Relaxed structures from a DFT study of Sn(NMe2)4 adsorbed on Si(110), with one H on each top Si atom

They can include metastable forms and reference structures, such as a clean host or a free molecule. Learned potentials proposed many of the starting structures, and made any amorphous part.

A slab (C8H48N4Si60Sn), relaxed in r2SCAN+rVV10 with the first 24 atoms held:
121
Lattice="11.531 0 0 0 10.8715 0 0 0 34" pbc="T T F"
H 0 0.874 5
H 3.844 0.874 5
H 7.687 0.874 5
H 1.922 3.203 5
H 5.766 3.203 5
H 9.609 3.203 5
H 0 6.309 5
H 3.844 6.309 5
H 7.687 6.309 5
H 1.922 8.639 5
H 5.766 8.639 5
H 9.609 8.639 5
Si 0 0 6.214
Si 3.844 0 6.214
Si 7.687 0 6.214
Si 1.922 4.077 6.214
Si 5.766 4.077 6.214
Si 9.609 4.077 6.214
Si 0 5.436 6.214
Si 3.844 5.436 6.214
Si 7.687 5.436 6.214
Si 1.922 9.513 6.214
Si 5.766 9.513 6.214
Si 9.609 9.513 6.214
Si 0 1.357 8.131
Si 3.844 1.36 8.124
Si 7.689 1.358 8.13
Si 1.921 2.717 8.129
Si 5.768 2.716 8.126
Si 9.611 2.718 8.13
Si 0 6.795 8.13
Si 3.844 6.797 8.124
Si 7.69 6.795 8.13
Si 1.921 8.154 8.13
Si 5.768 8.153 8.128
Si 9.611 8.155 8.13
Si 1.922 4.078 10.046
Si 5.768 4.079 10.041
Si 9.612 4.077 10.05
Si 3.845 5.435 10.037
Si 7.69 5.436 10.05
Si 5.768 9.509 10.048
Si 3.845 10.868 10.036
Si 7.689 10.869 10.049
Si 0.002 5.438 10.052
Si 1.923 9.51 10.051
Si 9.61 9.509 10.054
Si 0.001 10.87 10.052
Si 3.848 1.36 11.945
Si 0.005 1.36 11.971
Si 7.687 1.361 11.967
Si 1.927 2.721 11.967
Si 5.766 2.723 11.958
Si 9.612 2.717 11.969
Si 0.006 6.794 11.977
Si 3.844 6.784 11.959
Si 7.686 6.786 11.978
Si 5.764 8.148 11.967
Si 9.61 8.148 11.977
Si 1.929 8.155 11.976
Si 3.854 0.017 13.864
Si 1.931 4.08 13.888
Si 5.754 4.069 13.883
Si 9.613 4.079 13.883
Si 0.006 5.421 13.887
Si 3.849 5.426 13.876
Si 7.681 5.411 13.89
Si 1.939 9.534 13.885
Si 5.761 9.524 13.872
Si 9.612 9.523 13.883
Si 0.006 10.864 13.884
Si 7.687 10.862 13.876
H 3.883 0.945 15.036
H 3.848 6.364 15.034
H 0.002 0.868 15.098
H 7.682 0.865 15.091
H 1.935 3.19 15.09
H 5.727 3.156 15.066
H 9.624 3.194 15.089
H 0.004 6.294 15.102
H 7.681 6.287 15.103
H 5.757 8.65 15.087
H 1.949 8.666 15.105
H 9.609 8.654 15.1
H 7.282 3.978 16.647
H 2.511 0.458 16.813
H 4.831 10.518 16.752
H 2.587 5.978 16.859
H 4.929 6.794 16.887
H 7.969 2.376 16.954
H 6.119 0.654 17.422
C 7.739 3.352 17.415
H 2.243 4.33 17.39
N 4.196 1.502 17.495
N 4.272 4.893 17.483
C 5.078 0.351 17.558
C 2.803 1.124 17.639
H 2.154 2 17.597
C 2.856 5.21 17.596
H 8.699 3.813 17.69
H 6.154 5.814 17.709
C 5.094 6.074 17.699
Sn 4.86 3.189 18.432
H 5.005 10.66 18.505
H 2.586 0.588 18.577
N 6.885 3.256 18.579
H 2.573 5.598 18.589
H 4.865 6.596 18.643
H 7.716 1.429 19.328
C 7.482 2.462 19.635
H 8.423 2.923 19.964
N 4.018 3.17 20.282
H 3.931 1.077 20.373
H 6.817 2.416 20.501
H 4.164 5.248 20.512
C 3.946 1.941 21.04
C 4.119 4.343 21.122
H 3.028 1.91 21.643
H 4.793 1.812 21.736
H 5.008 4.333 21.774
H 3.239 4.427 21.774

A slab (C8H48N4Si60Sn), relaxed in r2SCAN+rVV10 with the first 24 atoms held:
121
Lattice="11.531 0 0 0 10.8715 0 0 0 34" pbc="T T F"
H 0 0.874 5
H 3.844 0.874 5
H 7.687 0.874 5
H 1.922 3.203 5
H 5.766 3.203 5
H 9.609 3.203 5
H 0 6.309 5
H 3.844 6.309 5
H 7.687 6.309 5
H 1.922 8.639 5
H 5.766 8.639 5
H 9.609 8.639 5
Si 0 0 6.214
Si 3.844 0 6.214
Si 7.687 0 6.214
Si 1.922 4.077 6.214
Si 5.766 4.077 6.214
Si 9.609 4.077 6.214
Si 0 5.436 6.214
Si 3.844 5.436 6.214
Si 7.687 5.436 6.214
Si 1.922 9.513 6.214
Si 5.766 9.513 6.214
Si 9.609 9.513 6.214
Si -0.001 1.359 8.129
Si 3.844 1.358 8.129
Si 7.688 1.359 8.129
Si 1.922 2.717 8.125
Si 5.766 2.718 8.128
Si 9.609 2.718 8.128
Si 0 6.796 8.129
Si 3.844 6.797 8.128
Si 7.687 6.795 8.129
Si 1.921 8.154 8.129
Si 5.766 8.155 8.129
Si 9.609 8.154 8.128
Si 7.688 0.001 10.05
Si 11.529 0 10.049
Si 1.922 4.08 10.039
Si 5.765 4.079 10.046
Si 9.609 4.079 10.046
Si 0 5.438 10.048
Si 3.844 5.439 10.048
Si 7.687 5.437 10.048
Si 1.92 9.513 10.049
Si 5.767 9.512 10.05
Si 9.609 9.511 10.048
Si 3.844 10.869 10.048
Si 3.842 1.358 11.965
Si 7.689 1.364 11.967
Si 11.529 1.365 11.966
Si 1.922 2.72 11.953
Si 5.763 2.718 11.963
Si 9.609 2.728 11.969
Si 0.001 6.791 11.973
Si 3.843 6.798 11.969
Si 7.688 6.789 11.973
Si 1.92 8.155 11.971
Si 5.768 8.153 11.971
Si 9.609 8.152 11.969
Si 0 0 13.88
Si 1.927 4.078 13.864
Si 5.759 4.08 13.874
Si 9.613 4.082 13.891
Si 0.005 5.422 13.886
Si 3.842 5.428 13.877
Si 7.684 5.419 13.886
Si 1.919 9.524 13.882
Si 5.766 9.524 13.88
Si 9.609 9.528 13.873
Si 3.842 10.866 13.88
Si 7.686 10.87 13.878
H 1.948 3.169 15.047
H 3.843 0.868 15.093
H 7.686 0.874 15.092
H 11.528 0.874 15.095
H 5.74 3.196 15.08
H 9.628 3.191 15.087
H 0.02 6.303 15.094
H 3.838 6.295 15.095
H 7.661 6.307 15.088
H 9.61 8.65 15.081
H 1.915 8.651 15.096
H 5.768 8.653 15.096
H 7.666 3.468 16.589
H 9.42 6.339 16.765
H 9.47 1.761 16.853
H 0.452 3.742 16.92
H 1.615 5.066 17.11
H 10.55 7.645 17.163
H 8.804 7.9 17.324
C 9.605 7.159 17.462
H 2.068 3.415 17.565
C 7.95 3.851 17.579
C 1.237 4.135 17.57
H 7.711 4.916 17.609
C 9.687 2.214 17.83
N 9.366 3.631 17.804
H 10.748 2.061 18.041
H 7.309 3.337 18.316
H 9.105 1.655 18.581
N 9.621 6.683 18.83
N 0.741 4.323 18.916
Sn 10.316 4.804 19.173
H 2.103 5.89 19.416
H 10.936 8.218 19.523
C 1.726 4.925 19.793
C 9.976 7.733 19.766
H 9.207 8.517 19.762
H 2.593 4.259 19.9
H 1.308 5.091 20.787
H 10.048 7.338 20.781
N 10.012 4.539 21.165
H 8.294 5.75 21.178
H 11.509 3.076 21.323
H 7.981 4.065 21.634
H 9.887 2.482 21.726
C 8.71 4.889 21.704
C 10.562 3.352 21.789
H 8.799 5.152 22.766
H 10.751 3.537 22.855

A slab (C8H48N4Si60Sn), relaxed in r2SCAN+rVV10 with the first 24 atoms held:
121
Lattice="11.531 0 0 0 10.8715 0 0 0 34" pbc="T T F"
H 0 0.874 5
H 3.844 0.874 5
H 7.687 0.874 5
H 1.922 3.203 5
H 5.766 3.203 5
H 9.609 3.203 5
H 0 6.309 5
H 3.844 6.309 5
H 7.687 6.309 5
H 1.922 8.639 5
H 5.766 8.639 5
H 9.609 8.639 5
Si 0 0 6.214
Si 3.844 0 6.214
Si 7.687 0 6.214
Si 1.922 4.077 6.214
Si 5.766 4.077 6.214
Si 9.609 4.077 6.214
Si 0 5.436 6.214
Si 3.844 5.436 6.214
Si 7.687 5.436 6.214
Si 1.922 9.513 6.214
Si 5.766 9.513 6.214
Si 9.609 9.513 6.214
Si 0 1.36 8.128
Si 3.844 1.359 8.129
Si 7.687 1.359 8.129
Si 1.922 2.718 8.129
Si 5.765 2.717 8.127
Si 9.609 2.718 8.129
Si 0 6.794 8.13
Si 3.844 6.795 8.128
Si 7.687 6.795 8.128
Si 1.921 8.153 8.127
Si 5.765 8.154 8.129
Si 9.609 8.153 8.127
Si 0 0.003 10.048
Si 3.843 0.001 10.049
Si 7.687 0.001 10.05
Si 5.765 4.074 10.046
Si 0 5.433 10.049
Si 3.844 5.434 10.045
Si 7.686 5.434 10.045
Si 1.921 9.515 10.043
Si 5.765 9.514 10.048
Si 9.609 9.515 10.044
Si 1.923 4.076 10.05
Si 9.607 4.075 10.05
Si -0.001 1.363 11.969
Si 3.844 1.355 11.974
Si 7.686 1.355 11.975
Si 1.924 2.719 11.973
Si 5.765 2.717 11.967
Si 9.606 2.719 11.973
Si -0.001 6.795 11.967
Si 3.844 6.794 11.963
Si 7.686 6.794 11.963
Si 1.922 8.153 11.958
Si 5.765 8.155 11.968
Si 9.608 8.153 11.959
Si 1.923 4.09 13.884
Si 5.765 4.088 13.876
Si 9.607 4.091 13.884
Si -0.001 5.432 13.883
Si 3.845 5.434 13.877
Si 7.685 5.434 13.877
Si 1.917 9.517 13.868
Si 5.765 9.51 13.889
Si 9.612 9.517 13.87
Si -0.001 10.863 13.874
Si 3.843 10.855 13.887
Si 7.686 10.855 13.888
H 0 0.858 15.093
H 3.837 0.864 15.096
H 7.691 0.863 15.097
H 1.926 3.218 15.099
H 5.764 3.198 15.077
H 9.604 3.218 15.099
H -0.001 6.307 15.096
H 3.852 6.319 15.08
H 7.678 6.32 15.079
H 1.894 8.621 15.062
H 5.765 8.621 15.092
H 9.635 8.623 15.066
H 3.732 7.824 16.772
H 7.761 7.846 16.768
H 6.989 4.476 16.949
H 3.8 9.59 16.886
H 7.737 9.608 16.941
H 4.504 4.474 16.956
H 2.356 8.722 17.431
C 3.454 8.675 17.398
C 8.065 8.668 17.419
H 9.163 8.688 17.445
C 4.55 5.134 17.832
C 6.947 5.136 17.825
H 3.65 5.753 17.831
H 7.845 5.757 17.819
N 5.747 5.96 17.767
H 4.517 4.487 18.725
H 6.986 4.489 18.718
N 3.988 8.534 18.734
N 7.537 8.497 18.755
Sn 5.751 7.57 19.031
H 4.092 10.63 19.13
H 7.505 10.581 19.219
C 7.858 9.617 19.619
C 3.708 9.691 19.562
H 8.947 9.697 19.743
H 2.623 9.813 19.686
H 7.417 9.478 20.608
H 4.146 9.57 20.554
N 5.736 7.266 21.038
H 7.822 7.063 21.144
H 3.641 7.175 21.133
H 6.935 5.644 21.735
H 4.447 5.712 21.731
C 6.926 6.745 21.68
C 4.516 6.811 21.674
H 6.998 7.12 22.71
H 4.459 7.191 22.704

The free adsorbate (C8H24N4Sn), relaxed in r2SCAN+rVV10:
37
C8H24N4Sn
Sn 0 0 0
C 2.722 -0.709 1.054
N 2.023 0.072 0.056
C 2.787 0.251 -1.16
H 3.663 -0.215 1.333
H 2.976 -1.725 0.711
H 2.119 -0.801 1.96
H 2.204 0.804 -1.899
H 3.101 -0.702 -1.616
H 3.701 0.825 -0.954
C -1.792 1.695 -1.714
N -0.456 1.588 -1.17
C 0.166 2.875 -0.94
H -2.214 0.703 -1.891
H -1.77 2.221 -2.678
H -2.486 2.246 -1.058
H -0.429 3.53 -0.282
H 1.151 2.747 -0.487
H 0.299 3.409 -1.89
C -0.828 -1.056 2.715
N -0.853 0.092 1.834
C -0.847 1.352 2.545
H -1.738 -1.084 3.331
H -0.786 -1.981 2.137
H 0.029 -1.049 3.409
H -1.728 1.426 3.197
H -0.887 2.188 1.843
H 0.042 1.487 3.182
C -0.086 -2.336 -1.886
N -0.714 -1.753 -0.72
C -2.122 -2.072 -0.615
H -0.168 -3.431 -1.855
H 0.977 -2.087 -1.913
H -0.537 -2.002 -2.835
H -2.259 -3.155 -0.488
H -2.698 -1.777 -1.508
H -2.563 -1.574 0.25
